Relaxed crystal structures

AuAl7W12O48 (P1), relaxed in r2SCAN:
{"group": "P1", "cell": {"a": 9.024, "b": 9.194, "c": 12.672, "alpha": 90.67, "beta": 89.5, "gamma": 90.06}, "sites": [["Au", "1a", 0.2479, 0.0314, 0.1219], ["Al", "1a", 0.746, 0.9691, 0.882], ["Al", "1a", 0.2489, 0.5298, 0.384], ["Al", "1a", 0.7517, 0.4712, 0.616], ["Al", "1a", 0.252, 0.9681, 0.6204], ["Al", "1a", 0.7486, 0.0311, 0.3815], ["Al", "1a", 0.2479, 0.4713, 0.8793], ["Al", "1a", 0.7455, 0.5308, 0.1161], ["W", "1a", 0.5305, 0.256, 0.0016], ["W", "1a", 0.476, 0.7439, -0.0091], ["W", "1a", 0.974, 0.7487, 0.4919], ["W", "1a", 0.0282, 0.2507, 0.5043], ["W", "1a", 0.1054, 0.3927, 0.1452], ["W", "1a", 0.8928, 0.6245, 0.8529], ["W", "1a", 0.3983, 0.8762, 0.3622], ["W", "1a", 0.6058, 0.1184, 0.6467], ["W", "1a", 0.3892, 0.6177, 0.6444], ["W", "1a", 0.6049, 0.381, 0.3573], ["W", "1a", 0.1016, 0.119, 0.8529], ["W", "1a", 0.8772, 0.8832, 0.1434], ["O", "1a", 0.1691, 0.4357, 0.0166], ["O", "1a", 0.8362, 0.5787, 0.9823], ["O", "1a", 0.3521, 0.9229, 0.4935], ["O", "1a", 0.664, 0.0602, 0.5196], ["O", "1a", 0.2881, 0.572, 0.5293], ["O", "1a", 0.7088, 0.4345, 0.4697], ["O", "1a", 0.2139, 0.0617, 0.9586], ["O", "1a", 0.7874, 0.9379, 0.0264], ["O", "1a", 0.4112, 0.8759, 0.0832], ["O", "1a", 0.6039, 0.1092, 0.9259], ["O", "1a", 0.1196, 0.3817, 0.4258], ["O", "1a", 0.8786, 0.6205, 0.571], ["O", "1a", 0.1613, 0.1344, 0.5608], ["O", "1a", 0.8457, 0.864, 0.4298], ["O", "1a", 0.3307, 0.6477, 0.9289], ["O", "1a", 0.6805, 0.3555, 0.0547], ["O", "1a", 0.4201, 0.1972, 0.1106], ["O", "1a", 0.593, 0.8233, 0.8931], ["O", "1a", 0.0851, 0.6624, 0.393], ["O", "1a", 0.918, 0.3373, 0.6039], ["O", "1a", 0.0905, 0.8543, 0.5739], ["O", "1a", 0.91, 0.1467, 0.4224], ["O", "1a", 0.4191, 0.3663, 0.9199], ["O", "1a", 0.5748, 0.6181, 0.067], ["O", "1a", 0.0723, 0.8714, 0.121], ["O", "1a", 0.9089, 0.1018, 0.8822], ["O", "1a", 0.413, 0.4025, 0.3844], ["O", "1a", 0.5824, 0.5956, 0.6201], ["O", "1a", 0.4137, 0.0843, 0.662], ["O", "1a", 0.5881, 0.9148, 0.3403], ["O", "1a", 0.0823, 0.581, 0.84], ["O", "1a", 0.9196, 0.4473, 0.1598], ["O", "1a", 0.0996, 0.2008, 0.1628], ["O", "1a", 0.8732, 0.816, 0.838], ["O", "1a", 0.3706, 0.6862, 0.343], ["O", "1a", 0.6357, 0.3093, 0.6576], ["O", "1a", 0.3455, 0.8007, 0.6782], ["O", "1a", 0.6438, 0.1947, 0.3345], ["O", "1a", 0.1495, 0.3027, 0.8297], ["O", "1a", 0.8104, 0.7083, 0.1743], ["O", "1a", 0.2137, 0.4827, 0.2423], ["O", "1a", 0.7918, 0.5226, 0.7571], ["O", "1a", 0.282, 0.9842, 0.2824], ["O", "1a", 0.7051, 0.0189, 0.7425], ["O", "1a", 0.3337, 0.5007, 0.7471], ["O", "1a", 0.6557, 0.4832, 0.2452], ["O", "1a", 0.1501, 0.0076, 0.7439], ["O", "1a", 0.8349, 1.0058, 0.2478]]}

CuAl7W12O48 (P1), relaxed in PBE0:
{"group": "P1", "cell": {"a": 9.09, "b": 9.179, "c": 12.708, "alpha": 90.13, "beta": 89.89, "gamma": 90.08}, "sites": [["Cu", "1a", 0.2493, 0.0349, 0.1184], ["Al", "1a", 0.7494, 0.9672, 0.8817], ["Al", "1a", 0.2493, 0.5332, 0.3812], ["Al", "1a", 0.7507, 0.4679, 0.6175], ["Al", "1a", 0.2501, 0.9674, 0.6182], ["Al", "1a", 0.7497, 0.033, 0.3813], ["Al", "1a", 0.2499, 0.4679, 0.8805], ["Al", "1a", 0.7491, 0.5336, 0.1175], ["W", "1a", 0.5255, 0.2511, 0.0004], ["W", "1a", 0.4747, 0.7492, -0.0015], ["W", "1a", 0.9737, 0.75, 0.4978], ["W", "1a", 0.0265, 0.2508, 0.5006], ["W", "1a", 0.1062, 0.3843, 0.1438], ["W", "1a", 0.8935, 0.6181, 0.8546], ["W", "1a", 0.3941, 0.8843, 0.3557], ["W", "1a", 0.6064, 0.116, 0.6448], ["W", "1a", 0.3927, 0.6166, 0.6438], ["W", "1a", 0.6064, 0.3837, 0.3556], ["W", "1a", 0.1051, 0.1165, 0.8546], ["W", "1a", 0.8925, 0.8853, 0.1443], ["O", "1a", 0.1824, 0.4308, 0.021], ["O", "1a", 0.8189, 0.57, 0.9774], ["O", "1a", 0.323, 0.9321, 0.4798], ["O", "1a", 0.68, 0.0643, 0.5221], ["O", "1a", 0.3105, 0.569, 0.5232], ["O", "1a", 0.6896, 0.4337, 0.4755], ["O", "1a", 0.1901, 0.0658, 0.9731], ["O", "1a", 0.8127, 0.9356, 0.0235], ["O", "1a", 0.3751, 0.8787, 0.0712], ["O", "1a", 0.6277, 0.1181, 0.9322], ["O", "1a", 0.1344, 0.3775, 0.4308], ["O", "1a", 0.8651, 0.624, 0.5677], ["O", "1a", 0.1415, 0.1263, 0.5658], ["O", "1a", 0.8598, 0.8742, 0.4313], ["O", "1a", 0.3554, 0.6292, 0.9319], ["O", "1a", 0.6465, 0.3718, 0.064], ["O", "1a", 0.4122, 0.1721, 0.0984], ["O", "1a", 0.5902, 0.8352, 0.9053], ["O", "1a", 0.0856, 0.6594, 0.4046], ["O", "1a", 0.9148, 0.3413, 0.5941], ["O", "1a", 0.0877, 0.8435, 0.5877], ["O", "1a", 0.9115, 0.1577, 0.4111], ["O", "1a", 0.4144, 0.3464, 0.9098], ["O", "1a", 0.584, 0.6507, 0.088], ["O", "1a", 0.0861, 0.9005, 0.1365], ["O", "1a", 0.9127, 0.0924, 0.8648], ["O", "1a", 0.4149, 0.4121, 0.3647], ["O", "1a", 0.5845, 0.589, 0.635], ["O", "1a", 0.4145, 0.0875, 0.6437], ["O", "1a", 0.5863, 0.9122, 0.3558], ["O", "1a", 0.0845, 0.5858, 0.8571], ["O", "1a", 0.9162, 0.4199, 0.1415], ["O", "1a", 0.1269, 0.1948, 0.1656], ["O", "1a", 0.8632, 0.8066, 0.8353], ["O", "1a", 0.3587, 0.6969, 0.3347], ["O", "1a", 0.641, 0.3039, 0.663], ["O", "1a", 0.3568, 0.8031, 0.667], ["O", "1a", 0.6409, 0.1964, 0.3352], ["O", "1a", 0.1437, 0.3027, 0.8331], ["O", "1a", 0.8498, 0.7004, 0.1667], ["O", "1a", 0.1904, 0.4889, 0.2438], ["O", "1a", 0.8105, 0.5121, 0.7547], ["O", "1a", 0.3094, 0.9961, 0.2608], ["O", "1a", 0.6883, 0.0104, 0.7449], ["O", "1a", 0.3182, 0.5075, 0.7449], ["O", "1a", 0.6805, 0.4897, 0.2526], ["O", "1a", 0.1772, 0.0077, 0.7523], ["O", "1a", 0.8204, 0.9963, 0.2455]]}

Al7RuW12O48 (P1), relaxed in r2SCAN:
{"group": "P1", "cell": {"a": 9.093, "b": 9.191, "c": 12.66, "alpha": 90.21, "beta": 89.71, "gamma": 90.09}, "sites": [["Ru", "1a", 0.2496, 0.0347, 0.12], ["Al", "1a", 0.7482, 0.9655, 0.8804], ["Al", "1a", 0.25, 0.533, 0.3824], ["Al", "1a", 0.7506, 0.4671, 0.6178], ["Al", "1a", 0.2503, 0.9654, 0.6209], ["Al", "1a", 0.7496, 0.0334, 0.3819], ["Al", "1a", 0.2478, 0.4659, 0.8787], ["Al", "1a", 0.7479, 0.5328, 0.118], ["W", "1a", 0.5259, 0.2506, -0.0004], ["W", "1a", 0.4767, 0.746, -0.0057], ["W", "1a", 0.976, 0.7496, 0.4971], ["W", "1a", 0.0252, 0.2504, 0.5016], ["W", "1a", 0.104, 0.3866, 0.1453], ["W", "1a", 0.8965, 0.6217, 0.854], ["W", "1a", 0.4008, 0.8762, 0.3607], ["W", "1a", 0.6039, 0.1184, 0.6461], ["W", "1a", 0.3942, 0.6176, 0.645], ["W", "1a", 0.6024, 0.3792, 0.3562], ["W", "1a", 0.0985, 0.1212, 0.8531], ["W", "1a", 0.8878, 0.8823, 0.1448], ["O", "1a", 0.1755, 0.4298, 0.019], ["O", "1a", 0.8282, 0.5755, 0.9806], ["O", "1a", 0.3328, 0.9232, 0.4875], ["O", "1a", 0.6739, 0.0686, 0.5206], ["O", "1a", 0.3066, 0.5722, 0.5248], ["O", "1a", 0.6912, 0.428, 0.4754], ["O", "1a", 0.1878, 0.0767, 0.9716], ["O", "1a", 0.8033, 0.9305, 0.024], ["O", "1a", 0.3805, 0.8804, 0.0675], ["O", "1a", 0.618, 0.11, 0.9305], ["O", "1a", 0.1278, 0.3828, 0.4317], ["O", "1a", 0.8699, 0.618, 0.5653], ["O", "1a", 0.1444, 0.1239, 0.5622], ["O", "1a", 0.8607, 0.8767, 0.4338], ["O", "1a", 0.3524, 0.627, 0.9314], ["O", "1a", 0.6543, 0.3707, 0.0575], ["O", "1a", 0.4152, 0.1781, 0.1036], ["O", "1a", 0.5933, 0.8261, 0.8976], ["O", "1a", 0.0901, 0.6658, 0.4002], ["O", "1a", 0.9129, 0.3353, 0.5992], ["O", "1a", 0.0894, 0.8411, 0.5892], ["O", "1a", 0.9089, 0.1593, 0.411], ["O", "1a", 0.4108, 0.3449, 0.9105], ["O", "1a", 0.5846, 0.6469, 0.085], ["O", "1a", 0.0828, 0.8968, 0.1337], ["O", "1a", 0.9053, 0.0973, 0.8688], ["O", "1a", 0.4098, 0.4035, 0.3702], ["O", "1a", 0.5871, 0.5928, 0.6314], ["O", "1a", 0.4114, 0.0882, 0.6497], ["O", "1a", 0.5933, 0.907, 0.3551], ["O", "1a", 0.088, 0.5888, 0.8517], ["O", "1a", 0.9133, 0.4215, 0.1477], ["O", "1a", 0.1245, 0.1971, 0.1717], ["O", "1a", 0.8692, 0.811, 0.8339], ["O", "1a", 0.3692, 0.6879, 0.3365], ["O", "1a", 0.6372, 0.3071, 0.6662], ["O", "1a", 0.3553, 0.8023, 0.6754], ["O", "1a", 0.6382, 0.1925, 0.3321], ["O", "1a", 0.1386, 0.3071, 0.8278], ["O", "1a", 0.8436, 0.6988, 0.173], ["O", "1a", 0.1944, 0.4921, 0.243], ["O", "1a", 0.8082, 0.515, 0.7557], ["O", "1a", 0.3108, 0.9868, 0.2678], ["O", "1a", 0.6909, 0.0098, 0.7429], ["O", "1a", 0.325, 0.5018, 0.7449], ["O", "1a", 0.6698, 0.4868, 0.2506], ["O", "1a", 0.1685, 0.0072, 0.7516], ["O", "1a", 0.8231, 0.9998, 0.2455]]}

Al7IrW12O48 (P1), relaxed in r2SCAN:
{"group": "P1", "cell": {"a": 9.099, "b": 9.192, "c": 12.656, "alpha": 90.14, "beta": 89.78, "gamma": 90.11}, "sites": [["Ir", "1a", 0.2503, 0.0353, 0.1201], ["Al", "1a", 0.7487, 0.9654, 0.8804], ["Al", "1a", 0.2497, 0.5338, 0.382], ["Al", "1a", 0.7505, 0.467, 0.6183], ["Al", "1a", 0.2503, 0.9656, 0.6208], ["Al", "1a", 0.75, 0.0341, 0.3821], ["Al", "1a", 0.2489, 0.4662, 0.8787], ["Al", "1a", 0.7485, 0.5333, 0.1183], ["W", "1a", 0.5269, 0.2512, -0.0013], ["W", "1a", 0.4773, 0.7456, -0.0049], ["W", "1a", 0.9761, 0.7502, 0.4979], ["W", "1a", 0.0251, 0.2508, 0.5016], ["W", "1a", 0.1043, 0.3874, 0.1451], ["W", "1a", 0.897, 0.6219, 0.8542], ["W", "1a", 0.4005, 0.8777, 0.36], ["W", "1a", 0.604, 0.1183, 0.6461], ["W", "1a", 0.3945, 0.618, 0.6448], ["W", "1a", 0.6022, 0.3793, 0.3563], ["W", "1a", 0.0994, 0.1208, 0.8537], ["W", "1a", 0.8884, 0.8827, 0.1453], ["O", "1a", 0.1782, 0.4297, 0.0193], ["O", "1a", 0.8269, 0.5766, 0.9803], ["O", "1a", 0.3297, 0.9242, 0.4859], ["O", "1a", 0.6757, 0.0696, 0.521], ["O", "1a", 0.3093, 0.5735, 0.5235], ["O", "1a", 0.6893, 0.4278, 0.4764], ["O", "1a", 0.186, 0.0752, 0.9738], ["O", "1a", 0.8074, 0.9321, 0.0234], ["O", "1a", 0.379, 0.8782, 0.0673], ["O", "1a", 0.6213, 0.112, 0.9299], ["O", "1a", 0.1294, 0.3829, 0.4327], ["O", "1a", 0.8685, 0.6187, 0.565], ["O", "1a", 0.1424, 0.123, 0.5627], ["O", "1a", 0.8623, 0.8785, 0.4344], ["O", "1a", 0.356, 0.6253, 0.9299], ["O", "1a", 0.6531, 0.3722, 0.0578], ["O", "1a", 0.4159, 0.1774, 0.1019], ["O", "1a", 0.5943, 0.8278, 0.8994], ["O", "1a", 0.0901, 0.6661, 0.4015], ["O", "1a", 0.9128, 0.3361, 0.5987], ["O", "1a", 0.0896, 0.8401, 0.5909], ["O", "1a", 0.9089, 0.1613, 0.41], ["O", "1a", 0.4111, 0.3431, 0.9084], ["O", "1a", 0.5845, 0.6476, 0.0871], ["O", "1a", 0.0833, 0.896, 0.1367], ["O", "1a", 0.9064, 0.0971, 0.8664], ["O", "1a", 0.4098, 0.4053, 0.3685], ["O", "1a", 0.5872, 0.5922, 0.6332], ["O", "1a", 0.4115, 0.0887, 0.6478], ["O", "1a", 0.5931, 0.9063, 0.3577], ["O", "1a", 0.0884, 0.5888, 0.8533], ["O", "1a", 0.9133, 0.4211, 0.1462], ["O", "1a", 0.1244, 0.1983, 0.1719], ["O", "1a", 0.8695, 0.8111, 0.8333], ["O", "1a", 0.3678, 0.6903, 0.3351], ["O", "1a", 0.6381, 0.3067, 0.6672], ["O", "1a", 0.3566, 0.8031, 0.6744], ["O", "1a", 0.6366, 0.1921, 0.3327], ["O", "1a", 0.1386, 0.3066, 0.8286], ["O", "1a", 0.8446, 0.6989, 0.173], ["O", "1a", 0.1922, 0.4939, 0.2434], ["O", "1a", 0.8099, 0.5146, 0.7558], ["O", "1a", 0.3142, 0.9911, 0.2659], ["O", "1a", 0.6897, 0.0086, 0.7429], ["O", "1a", 0.3223, 0.502, 0.7437], ["O", "1a", 0.6721, 0.4865, 0.2515], ["O", "1a", 0.1712, 0.0077, 0.7526], ["O", "1a", 0.8205, 0.9991, 0.2457]]}

PtAl7W12O48 (P1), relaxed in r2SCAN:
{"group": "P1", "cell": {"a": 9.079, "b": 9.187, "c": 12.661, "alpha": 90.03, "beta": 89.61, "gamma": 90.57}, "sites": [["Pt", "1a", 0.2468, 0.0292, 0.1203], ["Al", "1a", 0.7493, 0.9659, 0.8797], ["Al", "1a", 0.2494, 0.5324, 0.3835], ["Al", "1a", 0.7508, 0.469, 0.6169], ["Al", "1a", 0.2511, 0.9667, 0.6205], ["Al", "1a", 0.7489, 0.0339, 0.3818], ["Al", "1a", 0.2496, 0.4677, 0.8807], ["Al", "1a", 0.746, 0.5286, 0.1169], ["W", "1a", 0.5295, 0.2476, 0.002], ["W", "1a", 0.481, 0.7373, -0.0097], ["W", "1a", 0.9753, 0.7502, 0.4936], ["W", "1a", 0.0258, 0.2515, 0.5049], ["W", "1a", 0.104, 0.3941, 0.1471], ["W", "1a", 0.8947, 0.6218, 0.8532], ["W", "1a", 0.3984, 0.8804, 0.359], ["W", "1a", 0.6051, 0.1166, 0.6463], ["W", "1a", 0.3921, 0.6169, 0.644], ["W", "1a", 0.6034, 0.3805, 0.358], ["W", "1a", 0.1022, 0.1155, 0.8543], ["W", "1a", 0.8834, 0.888, 0.1441], ["O", "1a", 0.1725, 0.4284, 0.0172], ["O", "1a", 0.8315, 0.5725, 0.9807], ["O", "1a", 0.3388, 0.9295, 0.4869], ["O", "1a", 0.6676, 0.0639, 0.5197], ["O", "1a", 0.2949, 0.5723, 0.5274], ["O", "1a", 0.7025, 0.4295, 0.473], ["O", "1a", 0.1949, 0.0611, 0.9707], ["O", "1a", 0.8029, 0.9436, 0.0239], ["O", "1a", 0.4134, 0.8705, 0.0763], ["O", "1a", 0.6098, 0.1077, 0.9251], ["O", "1a", 0.123, 0.3835, 0.4296], ["O", "1a", 0.8743, 0.6192, 0.5673], ["O", "1a", 0.151, 0.1302, 0.5642], ["O", "1a", 0.8535, 0.8715, 0.431], ["O", "1a", 0.3356, 0.6413, 0.9275], ["O", "1a", 0.6717, 0.3498, 0.0622], ["O", "1a", 0.4127, 0.1768, 0.1051], ["O", "1a", 0.6024, 0.8188, 0.895], ["O", "1a", 0.0876, 0.6661, 0.396], ["O", "1a", 0.9158, 0.3371, 0.6033], ["O", "1a", 0.0901, 0.848, 0.5815], ["O", "1a", 0.9083, 0.1545, 0.4182], ["O", "1a", 0.4211, 0.3587, 0.9192], ["O", "1a", 0.576, 0.6142, 0.0716], ["O", "1a", 0.0808, 0.8842, 0.1329], ["O", "1a", 0.9079, 0.1025, 0.8699], ["O", "1a", 0.4122, 0.4052, 0.3802], ["O", "1a", 0.5839, 0.5926, 0.6227], ["O", "1a", 0.4126, 0.0855, 0.6557], ["O", "1a", 0.59, 0.9116, 0.3481], ["O", "1a", 0.0825, 0.5763, 0.8437], ["O", "1a", 0.9179, 0.4455, 0.1573], ["O", "1a", 0.101, 0.2057, 0.1724], ["O", "1a", 0.8789, 0.8142, 0.8382], ["O", "1a", 0.3691, 0.6912, 0.3407], ["O", "1a", 0.6377, 0.3064, 0.6626], ["O", "1a", 0.3527, 0.8014, 0.6739], ["O", "1a", 0.6389, 0.1941, 0.3335], ["O", "1a", 0.1537, 0.2981, 0.8294], ["O", "1a", 0.8191, 0.7099, 0.1695], ["O", "1a", 0.2089, 0.4901, 0.2434], ["O", "1a", 0.796, 0.5219, 0.7558], ["O", "1a", 0.2988, 0.9911, 0.269], ["O", "1a", 0.6986, 0.0102, 0.7412], ["O", "1a", 0.3309, 0.5003, 0.7467], ["O", "1a", 0.6624, 0.4873, 0.2493], ["O", "1a", 0.1629, 0.0023, 0.7504], ["O", "1a", 0.8268, 1.006, 0.2464]]}

AgAl7W12O48 (P1), relaxed in r2SCAN:
{"group": "P1", "cell": {"a": 9.018, "b": 9.19, "c": 12.657, "alpha": 90.66, "beta": 89.52, "gamma": 90.08}, "sites": [["Ag", "1a", 0.2484, 0.0314, 0.1216], ["Al", "1a", 0.7459, 0.9687, 0.8825], ["Al", "1a", 0.2488, 0.5296, 0.3841], ["Al", "1a", 0.7518, 0.4709, 0.6164], ["Al", "1a", 0.2521, 0.968, 0.6205], ["Al", "1a", 0.7486, 0.0309, 0.3815], ["Al", "1a", 0.2479, 0.471, 0.8796], ["Al", "1a", 0.7462, 0.5308, 0.1168], ["W", "1a", 0.5292, 0.2552, 0.0025], ["W", "1a", 0.4759, 0.745, -0.0082], ["W", "1a", 0.9738, 0.7485, 0.4921], ["W", "1a", 0.0282, 0.2505, 0.5049], ["W", "1a", 0.1054, 0.3904, 0.1454], ["W", "1a", 0.893, 0.6237, 0.8534], ["W", "1a", 0.3977, 0.8765, 0.3613], ["W", "1a", 0.6059, 0.1184, 0.6469], ["W", "1a", 0.3897, 0.6177, 0.6445], ["W", "1a", 0.6052, 0.3811, 0.3576], ["W", "1a", 0.1025, 0.1184, 0.8538], ["W", "1a", 0.8793, 0.8831, 0.1435], ["O", "1a", 0.1683, 0.4345, 0.0167], ["O", "1a", 0.837, 0.5771, 0.9828], ["O", "1a", 0.3513, 0.9236, 0.4928], ["O", "1a", 0.6636, 0.0603, 0.5195], ["O", "1a", 0.2882, 0.5719, 0.5294], ["O", "1a", 0.7094, 0.4341, 0.4701], ["O", "1a", 0.2159, 0.0623, 0.9593], ["O", "1a", 0.7867, 0.9365, 0.0271], ["O", "1a", 0.4115, 0.8774, 0.0836], ["O", "1a", 0.6042, 0.1089, 0.9268], ["O", "1a", 0.1193, 0.3817, 0.4263], ["O", "1a", 0.8793, 0.62, 0.5716], ["O", "1a", 0.1616, 0.1347, 0.5616], ["O", "1a", 0.8447, 0.8633, 0.4302], ["O", "1a", 0.3306, 0.6471, 0.9305], ["O", "1a", 0.6783, 0.3558, 0.0561], ["O", "1a", 0.4187, 0.1966, 0.1116], ["O", "1a", 0.592, 0.8238, 0.893], ["O", "1a", 0.0849, 0.6623, 0.3929], ["O", "1a", 0.9177, 0.3366, 0.6047], ["O", "1a", 0.0903, 0.8545, 0.574], ["O", "1a", 0.9103, 0.1459, 0.4229], ["O", "1a", 0.4185, 0.3655, 0.9204], ["O", "1a", 0.5766, 0.6206, 0.0682], ["O", "1a", 0.0739, 0.8731, 0.1194], ["O", "1a", 0.9098, 0.1008, 0.8837], ["O", "1a", 0.4132, 0.4023, 0.3848], ["O", "1a", 0.583, 0.5959, 0.6201], ["O", "1a", 0.4138, 0.0839, 0.6625], ["O", "1a", 0.5876, 0.9154, 0.3394], ["O", "1a", 0.0827, 0.581, 0.84], ["O", "1a", 0.9191, 0.4438, 0.1602], ["O", "1a", 0.1001, 0.1985, 0.1628], ["O", "1a", 0.8727, 0.8153, 0.8386], ["O", "1a", 0.3701, 0.6863, 0.3426], ["O", "1a", 0.635, 0.3095, 0.6579], ["O", "1a", 0.3459, 0.8008, 0.6781], ["O", "1a", 0.6448, 0.195, 0.334], ["O", "1a", 0.1494, 0.3023, 0.8297], ["O", "1a", 0.8152, 0.7072, 0.1747], ["O", "1a", 0.2134, 0.4813, 0.2425], ["O", "1a", 0.7916, 0.5218, 0.7576], ["O", "1a", 0.281, 0.9839, 0.2814], ["O", "1a", 0.706, 0.0195, 0.7429], ["O", "1a", 0.3344, 0.501, 0.7476], ["O", "1a", 0.6561, 0.4848, 0.246], ["O", "1a", 0.1507, 0.0067, 0.7448], ["O", "1a", 0.8365, 1.0054, 0.2482]]}

AgAl7W12O48 (P1), no spin, relaxed in r2SCAN:
{"group": "P1", "cell": {"a": 8.993, "b": 9.212, "c": 12.548, "alpha": 91.06, "beta": 89.34, "gamma": 89.11}, "sites": [["Ag", "1a", 0.2528, 0.0307, 0.1226], ["Al", "1a", 0.7407, 0.9703, 0.8853], ["Al", "1a", 0.2484, 0.5303, 0.3833], ["Al", "1a", 0.7519, 0.4713, 0.6162], ["Al", "1a", 0.252, 0.9692, 0.6217], ["Al", "1a", 0.7515, 0.0287, 0.3801], ["Al", "1a", 0.2487, 0.473, 0.8767], ["Al", "1a", 0.7493, 0.5299, 0.1148], ["W", "1a", 0.5365, 0.2703, -0.0016], ["W", "1a", 0.4702, 0.7491, -0.0084], ["W", "1a", 0.9744, 0.7477, 0.4944], ["W", "1a", 0.0284, 0.2513, 0.5053], ["W", "1a", 0.1137, 0.3854, 0.1435], ["W", "1a", 0.8923, 0.6273, 0.8522], ["W", "1a", 0.3969, 0.8778, 0.357], ["W", "1a", 0.6045, 0.1214, 0.6472], ["W", "1a", 0.3898, 0.6208, 0.6426], ["W", "1a", 0.6068, 0.3776, 0.3556], ["W", "1a", 0.1043, 0.117, 0.8609], ["W", "1a", 0.8704, 0.8704, 0.1432], ["O", "1a", 0.1718, 0.4377, 0.0153], ["O", "1a", 0.8439, 0.5894, 0.9853], ["O", "1a", 0.3494, 0.9249, 0.4896], ["O", "1a", 0.6625, 0.0601, 0.5191], ["O", "1a", 0.2864, 0.5794, 0.527], ["O", "1a", 0.7153, 0.4331, 0.4665], ["O", "1a", 0.223, 0.0605, 0.9666], ["O", "1a", 0.7726, 0.9276, 0.0276], ["O", "1a", 0.4068, 0.8808, 0.091], ["O", "1a", 0.5987, 0.1089, 0.9297], ["O", "1a", 0.1207, 0.3816, 0.4272], ["O", "1a", 0.8817, 0.6193, 0.5742], ["O", "1a", 0.1611, 0.1346, 0.5636], ["O", "1a", 0.8423, 0.862, 0.4341], ["O", "1a", 0.3261, 0.6533, 0.9292], ["O", "1a", 0.6967, 0.3637, 0.0417], ["O", "1a", 0.4281, 0.2362, 0.1113], ["O", "1a", 0.5824, 0.8254, 0.8903], ["O", "1a", 0.0831, 0.662, 0.3911], ["O", "1a", 0.9175, 0.3375, 0.6073], ["O", "1a", 0.0912, 0.8548, 0.5755], ["O", "1a", 0.911, 0.1459, 0.424], ["O", "1a", 0.4234, 0.3762, 0.9122], ["O", "1a", 0.5737, 0.6215, 0.0635], ["O", "1a", 0.0576, 0.8478, 0.1103], ["O", "1a", 0.9122, 0.0984, 0.8913], ["O", "1a", 0.4154, 0.4051, 0.3867], ["O", "1a", 0.5834, 0.5971, 0.6165], ["O", "1a", 0.4127, 0.0852, 0.6632], ["O", "1a", 0.5874, 0.9129, 0.3373], ["O", "1a", 0.0824, 0.581, 0.8352], ["O", "1a", 0.9269, 0.4394, 0.1594], ["O", "1a", 0.1092, 0.1903, 0.1578], ["O", "1a", 0.8677, 0.8175, 0.8349], ["O", "1a", 0.3683, 0.6889, 0.3382], ["O", "1a", 0.6318, 0.3124, 0.6555], ["O", "1a", 0.3479, 0.804, 0.6788], ["O", "1a", 0.644, 0.1904, 0.3334], ["O", "1a", 0.1484, 0.2993, 0.8339], ["O", "1a", 0.8005, 0.6999, 0.1825], ["O", "1a", 0.2176, 0.4775, 0.2417], ["O", "1a", 0.7867, 0.5226, 0.76], ["O", "1a", 0.2793, 0.9906, 0.2768], ["O", "1a", 0.7075, 0.0261, 0.7445], ["O", "1a", 0.3321, 0.5022, 0.7432], ["O", "1a", 0.6542, 0.4735, 0.24], ["O", "1a", 0.1518, 0.0065, 0.7495], ["O", "1a", 0.8447, 0.9992, 0.25]]}

Al7RhW12O48 (P1), relaxed in r2SCAN:
{"group": "P1", "cell": {"a": 9.077, "b": 9.181, "c": 12.64, "alpha": 90.2, "beta": 89.7, "gamma": 90.12}, "sites": [["Rh", "1a", 0.2504, 0.0348, 0.1199], ["Al", "1a", 0.7485, 0.9658, 0.8813], ["Al", "1a", 0.2494, 0.5331, 0.3819], ["Al", "1a", 0.751, 0.467, 0.6181], ["Al", "1a", 0.2508, 0.9655, 0.6207], ["Al", "1a", 0.7497, 0.0334, 0.3814], ["Al", "1a", 0.2491, 0.4663, 0.8788], ["Al", "1a", 0.7489, 0.5329, 0.1185], ["W", "1a", 0.5261, 0.2506, 0.0012], ["W", "1a", 0.4768, 0.7463, -0.0052], ["W", "1a", 0.9758, 0.7492, 0.4962], ["W", "1a", 0.0256, 0.2506, 0.5029], ["W", "1a", 0.1043, 0.3845, 0.145], ["W", "1a", 0.8964, 0.6218, 0.8541], ["W", "1a", 0.3992, 0.8785, 0.3585], ["W", "1a", 0.6041, 0.1183, 0.6463], ["W", "1a", 0.3943, 0.618, 0.6443], ["W", "1a", 0.6033, 0.3796, 0.3566], ["W", "1a", 0.1006, 0.1196, 0.8543], ["W", "1a", 0.8905, 0.8827, 0.1448], ["O", "1a", 0.1746, 0.4285, 0.0182], ["O", "1a", 0.8299, 0.5754, 0.9813], ["O", "1a", 0.3349, 0.9246, 0.4865], ["O", "1a", 0.6713, 0.0679, 0.5199], ["O", "1a", 0.3044, 0.5742, 0.5244], ["O", "1a", 0.6949, 0.4274, 0.4752], ["O", "1a", 0.1938, 0.073, 0.9717], ["O", "1a", 0.8045, 0.9317, 0.0245], ["O", "1a", 0.3857, 0.8809, 0.0703], ["O", "1a", 0.6172, 0.1098, 0.9311], ["O", "1a", 0.1263, 0.3839, 0.4321], ["O", "1a", 0.8726, 0.6168, 0.5663], ["O", "1a", 0.1472, 0.1254, 0.5627], ["O", "1a", 0.8569, 0.8745, 0.4342], ["O", "1a", 0.3502, 0.6296, 0.9311], ["O", "1a", 0.6568, 0.3683, 0.0591], ["O", "1a", 0.4139, 0.1809, 0.1058], ["O", "1a", 0.594, 0.826, 0.8977], ["O", "1a", 0.0889, 0.6664, 0.398], ["O", "1a", 0.9134, 0.3341, 0.6015], ["O", "1a", 0.0901, 0.8427, 0.5869], ["O", "1a", 0.9092, 0.1576, 0.4132], ["O", "1a", 0.4127, 0.347, 0.9118], ["O", "1a", 0.5839, 0.6437, 0.0841], ["O", "1a", 0.0856, 0.8918, 0.1317], ["O", "1a", 0.9073, 0.0984, 0.8711], ["O", "1a", 0.4108, 0.4047, 0.3727], ["O", "1a", 0.5873, 0.5936, 0.629], ["O", "1a", 0.4116, 0.0873, 0.6519], ["O", "1a", 0.5917, 0.9086, 0.3515], ["O", "1a", 0.0876, 0.5863, 0.8496], ["O", "1a", 0.914, 0.4227, 0.1499], ["O", "1a", 0.119, 0.1942, 0.1694], ["O", "1a", 0.8708, 0.8118, 0.8346], ["O", "1a", 0.3676, 0.6901, 0.335], ["O", "1a", 0.636, 0.3076, 0.6655], ["O", "1a", 0.3551, 0.8026, 0.6754], ["O", "1a", 0.6393, 0.193, 0.3312], ["O", "1a", 0.142, 0.3046, 0.8277], ["O", "1a", 0.8428, 0.7, 0.1735], ["O", "1a", 0.1972, 0.4883, 0.2428], ["O", "1a", 0.805, 0.5158, 0.7565], ["O", "1a", 0.3065, 0.9917, 0.2673], ["O", "1a", 0.6938, 0.0113, 0.7431], ["O", "1a", 0.3267, 0.5012, 0.7446], ["O", "1a", 0.6691, 0.4886, 0.2512], ["O", "1a", 0.1664, 0.0055, 0.7515], ["O", "1a", 0.8272, 1.0002, 0.2463]]}
